Relaxed surfaces of ScBeSi (P63/mmc)

Miller indices refer to the conventional cell with roughly a = 3.7 Å, c = 7.3 Å. A slab's termination, or an adsorbate's site, needn't be the most stable one. Unless it was free, the lattice is the bulk crystal's, which may come from another functional.

A (10-12) slab (10 Be, 10 Sc and 10 Si atoms), relaxed in r2SCAN+rVV10:
30
Lattice="3.7582 0 0 0 9.8119 0 0 0 25.4531" pbc="T T F"
Si 0 5.63 7.509
Be 1.879 0.76 7.556
Sc 0 2.725 7.943
Sc 1.879 7.55 7.896
Si 0 9.701 8.117
Be 1.879 4.832 8.237
Be 0 8.277 9.833
Si 1.879 3.375 9.89
Sc 1.879 0.562 10.279
Sc 0 5.457 10.318
Be 0 2.67 10.709
Si 1.879 7.59 10.704
Si 0 1.222 12.31
Be 1.879 6.149 12.318
Sc 1.879 3.334 12.727
Sc 0 8.24 12.727
Be 1.879 0.52 13.135
Si 0 5.447 13.143
Be 0 3.999 14.745
Si 1.879 8.89 14.749
Sc 0 1.212 15.135
Sc 1.879 6.106 15.175
Si 1.879 3.294 15.563
Be 0 8.203 15.62
Be 1.879 1.837 17.217
Si 0 6.779 17.336
Sc 0 3.944 17.51
Sc 1.879 8.931 17.558
Si 0 1.039 17.944
Be 1.879 5.908 17.897

A (0001) slab (4 Be, 4 Sc and 4 Si atoms), relaxed in r2SCAN+rVV10 with the first 6 atoms held:
12
Lattice="3.7582 0 0 -1.8791 3.2547 0 0 0 27.7481" pbc="T T F"
Si 1.879 1.085 11.121
Be 0 2.17 11.121
Sc 0 0 12.956
Be 1.879 1.085 14.792
Si 0 2.17 14.792
Sc 0 0 16.627
Be 1.879 1.085 7.575
Si 0 2.17 7.695
Sc 0 0 9.253
Si 1.879 1.085 18.428
Be 0 2.17 18.563
Sc 0 0 20.134

A (10-11) slab (20 Be, 20 Sc and 20 Si atoms), relaxed in r2SCAN+rVV10:
60
Lattice="3.7582 0 0 0 16.0617 0 0 0 29.7771" pbc="T T F"
Be 1.879 1.339 7.675
Sc 0 3.276 7.705
Be 0 10.365 8.311
Si 0 0.637 8.48
Si 1.879 9.213 8.858
Si 0 12.54 8.977
Sc 1.879 14.565 8.95
Si 1.879 4.799 9.068
Sc 0 6.957 9.116
Be 1.879 11.686 9.829
Be 0 4.288 10.144
Sc 1.879 2.064 10.326
Be 0 15.91 10.542
Be 1.879 8.013 10.765
Sc 0 10.003 10.806
Si 1.879 15.492 11.546
Si 0 7.501 11.78
Sc 0 13.335 11.789
Sc 1.879 5.416 11.945
Si 0 3.297 12.094
Si 1.879 11.308 12.22
Be 1.879 2.846 13.081
Sc 0 0.702 13.299
Be 0 10.902 13.272
Sc 1.879 8.77 13.54
Be 1.879 14.616 13.526
Be 0 6.616 13.736
Si 0 14.191 14.524
Si 1.879 6.201 14.723
Sc 0 4.074 14.889
Sc 1.879 12.105 14.889
Si 1.879 1.946 15.054
Si 0 10.018 15.254
Be 0 1.531 16.041
Sc 1.879 15.439 16.237
Be 1.879 9.593 16.251
Sc 0 7.445 16.478
Be 0 13.308 16.505
Be 1.879 5.301 16.697
Si 1.879 12.901 17.557
Si 0 4.85 17.683
Sc 1.879 2.732 17.832
Si 0 0.647 17.997
Sc 0 10.874 17.988
Si 1.879 8.718 18.231
Be 1.879 0.134 19.012
Sc 0 14.206 18.971
Be 0 8.299 19.235
Sc 1.879 6.083 19.451
Be 0 3.859 19.633
Be 1.879 12.523 19.948
Sc 0 1.191 20.661
Si 1.879 3.349 20.709
Sc 1.879 9.644 20.827
Si 0 11.67 20.8
Si 1.879 14.997 20.919
Si 0 7.511 21.298
Be 0 13.844 21.466
Sc 0 4.871 22.072
Be 1.879 6.808 22.102

A (10-13) slab (24 Be, 24 Sc and 24 Si atoms), relaxed in r2SCAN+rVV10:
72
Lattice="3.7582 0 0 0 24.4327 0 0 0 26.636" pbc="T T F"
Sc 0 2.296 7.721
Si 0 5.108 7.709
Si 1.879 17.693 8.009
Be 1.879 4.185 8.243
Be 0 16.634 8.442
Sc 0 19.431 8.366
Sc 1.879 6.917 8.497
Be 0 22.373 8.63
Be 1.879 9.932 8.724
Si 0 8.966 9.115
Si 1.879 21.369 9.088
Sc 0 11.766 9.475
Si 0 14.65 9.543
Sc 1.879 24.12 9.453
Si 1.879 2.469 9.634
Be 1.879 13.77 10.183
Be 0 1.591 10.264
Be 1.879 19.391 10.271
Sc 1.879 16.506 10.436
Sc 0 4.414 10.467
Be 0 7.242 10.525
Si 0 18.623 11.174
Si 1.879 6.403 11.255
Sc 0 21.425 11.27
Sc 1.879 9.211 11.359
Si 1.879 12.049 11.532
Si 0 24.274 11.527
Be 0 11.191 12.191
Be 1.879 23.423 12.177
Sc 0 14.028 12.322
Sc 1.879 1.814 12.391
Be 1.879 4.654 12.549
Be 0 16.875 12.48
Si 0 3.797 13.228
Si 1.879 16.012 13.175
Sc 1.879 18.835 13.262
Sc 0 6.618 13.374
Si 1.879 21.656 13.408
Si 0 9.441 13.461
Be 0 20.799 14.087
Be 1.879 8.578 14.156
Sc 0 23.64 14.245
Sc 1.879 11.425 14.314
Be 1.879 14.262 14.445
Be 0 2.03 14.46
Si 1.879 1.179 15.109
Si 0 13.404 15.104
Sc 0 16.242 15.277
Sc 1.879 4.028 15.366
Si 0 19.05 15.381
Si 1.879 6.83 15.462
Be 1.879 18.211 16.111
Sc 0 8.947 16.2
Sc 1.879 21.039 16.169
Be 0 6.062 16.365
Be 1.879 23.862 16.372
Be 0 11.683 16.453
Si 0 22.984 17.002
Si 1.879 10.803 17.093
Sc 0 1.334 17.183
Sc 1.879 13.687 17.161
Si 0 4.084 17.548
Si 1.879 16.487 17.521
Be 0 15.521 17.912
Be 1.879 3.08 18.006
Sc 0 18.536 18.139
Be 1.879 8.819 18.194
Sc 1.879 6.022 18.27
Be 0 21.268 18.393
Si 0 7.76 18.627
Si 1.879 20.345 18.927
Sc 1.879 23.157 18.915

A (11-24) slab (16 Be, 16 Sc and 16 Si atoms), relaxed in r2SCAN+rVV10:
48
Lattice="6.5094 0 0 0 10.507 0 0 0 24.0911" pbc="T T F"
Si 5.434 2.569 7.384
Si 1.075 7.823 7.384
Sc 6.443 5.112 7.545
Sc 0.066 10.365 7.545
Be 1.034 2.594 7.612
Be 5.476 7.847 7.612
Si 2.2 1.14 8.705
Be 4.38 1.143 8.677
Be 2.13 6.397 8.677
Si 4.309 6.393 8.705
Sc 3.325 3.72 8.782
Sc 3.184 8.973 8.782
Si 1.091 5.04 10.048
Si 5.418 10.294 10.048
Sc 6.497 2.405 10.123
Be 5.418 5.086 10.086
Sc 0.012 7.658 10.123
Be 1.092 10.34 10.086
Sc 3.275 1.097 11.356
Be 2.171 3.721 11.375
Si 4.343 3.725 11.395
Sc 3.234 6.351 11.356
Si 2.166 8.979 11.395
Be 4.338 8.975 11.375
Si 1.089 2.379 12.697
Be 5.426 2.383 12.716
Sc 0.02 5.007 12.735
Be 1.083 7.636 12.716
Si 5.421 7.632 12.697
Sc 6.489 10.26 12.735
Be 2.163 1.018 14.005
Si 4.346 1.064 14.043
Sc 3.243 3.699 13.969
Si 2.164 6.317 14.043
Be 4.346 6.271 14.005
Sc 3.267 8.953 13.969
Sc 0.07 2.384 15.309
Sc 6.439 7.638 15.309
Be 1.125 4.961 15.414
Si 5.455 4.964 15.386
Si 1.054 10.218 15.386
Be 5.384 10.214 15.414
Sc 3.188 0.992 16.546
Be 4.288 3.51 16.479
Sc 3.321 6.246 16.546
Be 2.221 8.764 16.479
Si 2.18 3.535 16.707
Si 4.33 8.788 16.707
